Relaxed crystal structures

KTaSeS (P63mc), relaxed in r2SCAN+rVV10:
{"group": "P6_3mc", "cell": {"a": 3.488, "c": 15.881}, "sites": [["K", "2a", 0, 0, 0], ["Ta", "2a", 0, 0, 0.2401], ["S", "2b", "1/3", "2/3", 0.1452], ["Se", "2b", "1/3", "2/3", 0.3445]]}

K2Cu2SeS (P-6m2), relaxed in r2SCAN+rVV10:
{"group": "P-6m2", "cell": {"a": 4.05, "c": 9.436}, "sites": [["K", "2g", 0, 0, 0.2445], ["Cu", "1c", "1/3", "2/3", 0], ["S", "1e", "2/3", "1/3", 0], ["Cu", "1f", "2/3", "1/3", 0.5], ["Se", "1d", "1/3", "2/3", 0.5]]}

Rb2Cu2SeS (P-6m2), relaxed in r2SCAN+rVV10:
{"group": "P-6m2", "cell": {"a": 4.072, "c": 10.11}, "sites": [["Rb", "2g", 0, 0, 0.2448], ["Cu", "1c", "1/3", "2/3", 0], ["S", "1e", "2/3", "1/3", 0], ["Cu", "1f", "2/3", "1/3", 0.5], ["Se", "1d", "1/3", "2/3", 0.5]]}

Na2Cu2SeS (P-6m2), relaxed in r2SCAN+rVV10:
{"group": "P-6m2", "cell": {"a": 3.996, "c": 7.985}, "sites": [["Na", "2g", 0, 0, 0.2434], ["Cu", "1c", "1/3", "2/3", 0], ["S", "1e", "2/3", "1/3", 0], ["Cu", "1f", "2/3", "1/3", 0.5], ["Se", "1d", "1/3", "2/3", 0.5]]}

Na3Cu3SeS2 (Cmcm), relaxed in r2SCAN+rVV10:
{"group": "Cmcm", "cell": {"a": 11.862, "b": 6.85, "c": 8.004}, "sites": [["Na", "4a", 0, 0, 0], ["Na", "8e", 0.333, 0, 0], ["Se", "4c", 0, 0.3331, 0.25], ["S", "8g", 0.3332, 0.3334, 0.25], ["Cu", "4c", 0, 0.6814, 0.25], ["Cu", "8g", 0.1741, 0.1592, 0.25]]}

Li3Cu3SeS2 (Cmcm), relaxed in r2SCAN+rVV10:
{"group": "Cmcm", "cell": {"a": 11.739, "b": 6.781, "c": 6.855}, "sites": [["Li", "4a", 0, 0, 0], ["Li", "8e", 0.3331, 0, 0], ["Se", "4c", 0, 0.3328, 0.25], ["S", "8g", 0.3331, 0.3339, 0.25], ["Cu", "4c", 0, 0.6816, 0.25], ["Cu", "8g", 0.1742, 0.1593, 0.25]]}

Na3Cu3SeS2 (Cmcm), relaxed in r2SCAN+rVV10:
{"group": "Cmcm", "cell": {"a": 3.952, "b": 20.564, "c": 8.004}, "sites": [["Na", "4a", 0, 0, 0], ["Na", "8f", 0, 0.3332, 0.0003], ["Se", "4c", 0, 0.1118, 0.25], ["S", "4c", 0, 0.4417, 0.25], ["S", "4c", 0, 0.779, 0.25], ["Cu", "4c", 0, 0.2277, 0.25], ["Cu", "4c", 0, 0.5494, 0.25], ["Cu", "4c", 0, 0.8888, 0.25]]}

Na2Cu2SeS (Pmmn), relaxed in r2SCAN+rVV10:
{"group": "Pmmn", "origin": 2, "cell": {"a": 3.985, "b": 8.023, "c": 6.913}, "sites": [["Na", "4e", 0.25, -0.0022, 0.7469], ["Se", "2a", 0.25, 0.25, 0.0845], ["Cu", "2a", 0.25, 0.25, 0.4301], ["S", "2b", 0.25, 0.75, 0.4199], ["Cu", "2b", 0.25, 0.75, 0.0986]]}

Na3Cu3SeS2 (Pmmn), relaxed in r2SCAN+rVV10:
{"group": "Pmmn", "origin": 2, "cell": {"a": 3.916, "b": 11.742, "c": 6.654}, "sites": [["Na", "2a", 0.25, 0.25, 0.6651], ["Na", "4e", 0.25, 0.5791, 0.6515], ["Cu", "2b", 0.25, 0.75, 0.0072], ["Cu", "4e", 0.25, 0.4217, -0.0034], ["Se", "2a", 0.25, 0.25, 0.2311], ["S", "4e", 0.25, 0.584, 0.2173]]}

Na3Cu3SeS2 (Cmcm), relaxed in r2SCAN+rVV10:
{"group": "Cmcm", "cell": {"a": 4.11, "b": 13.537, "c": 14.139}, "sites": [["Na", "4c", 0, 0.3494, 0.25], ["Na", "8f", 0, 0.342, 0.5777], ["Cu", "4a", 0, 0, 0], ["Cu", "8f", 0, -0.0035, 0.1663], ["Se", "4c", 0, 0.139, 0.25], ["S", "8f", 0, 0.1345, 0.5812]]}
